Relaxed structures: MgAg2GeTe4

In MgAg2GeTe4, every Te atom was replaced by S or Se. Each began in the structure of MgAg2GeTe4, and the atoms and the lattice relaxed within its symmetry.

MgAg2GeTe4 (I-42m), relaxed in HSE06 (VASP):
{"group": "I-42m", "cell": {"a": 6.331, "c": 12.795}, "sites": [["Ag", "4d", 0, 0.5, 0.25], ["Ge", "2b", 0, 0, 0.5], ["Mg", "2a", 0, 0, 0], ["Te", "8i", 0.2343, 0.2343, 0.3786]]}

MgAg2GeTe4 (I-42m), relaxed in PBEsol (GPAW):
{"group": "I-42m", "cell": {"a": 6.324, "c": 12.398}, "sites": [["Ag", "4d", 0, 0.5, 0.25], ["Ge", "2b", 0, 0, 0.5], ["Mg", "2a", 0, 0, 0], ["Te", "8i", 0.2356, 0.2356, 0.3742]]}

MgAg2GeTe4 (I-42m), relaxed in AM05 (VASP):
{"group": "I-42m", "cell": {"a": 6.347, "c": 12.513}, "sites": [["Ag", "4d", 0, 0.5, 0.25], ["Ge", "2b", 0, 0, 0.5], ["Mg", "2a", 0, 0, 0], ["Te", "8i", 0.2355, 0.2355, 0.3745]]}

MgAg2GeS4 (I-42m), relaxed in PBEsol (GPAW):
{"group": "I-42m", "cell": {"a": 5.543, "c": 11.394}, "sites": [["Ag", "4d", 0, 0.5, 0.25], ["Ge", "2b", 0, 0, 0.5], ["Mg", "2a", 0, 0, 0], ["S", "8i", 0.2321, 0.2321, 0.3843]]}

MgAg2GeS4 (I-42m), relaxed in AM05 (VASP):
{"group": "I-42m", "cell": {"a": 5.557, "c": 11.438}, "sites": [["Ag", "4d", 0, 0.5, 0.25], ["Ge", "2b", 0, 0, 0.5], ["Mg", "2a", 0, 0, 0], ["S", "8i", 0.232, 0.232, 0.3845]]}

MgAg2GeSe4 (I-42m), relaxed in HSE06 (VASP):
{"group": "I-42m", "cell": {"a": 5.828, "c": 12.265}, "sites": [["Ag", "4d", 0, 0.5, 0.25], ["Ge", "2b", 0, 0, 0.5], ["Mg", "2a", 0, 0, 0], ["Se", "8i", 0.2326, 0.2326, 0.3855]]}
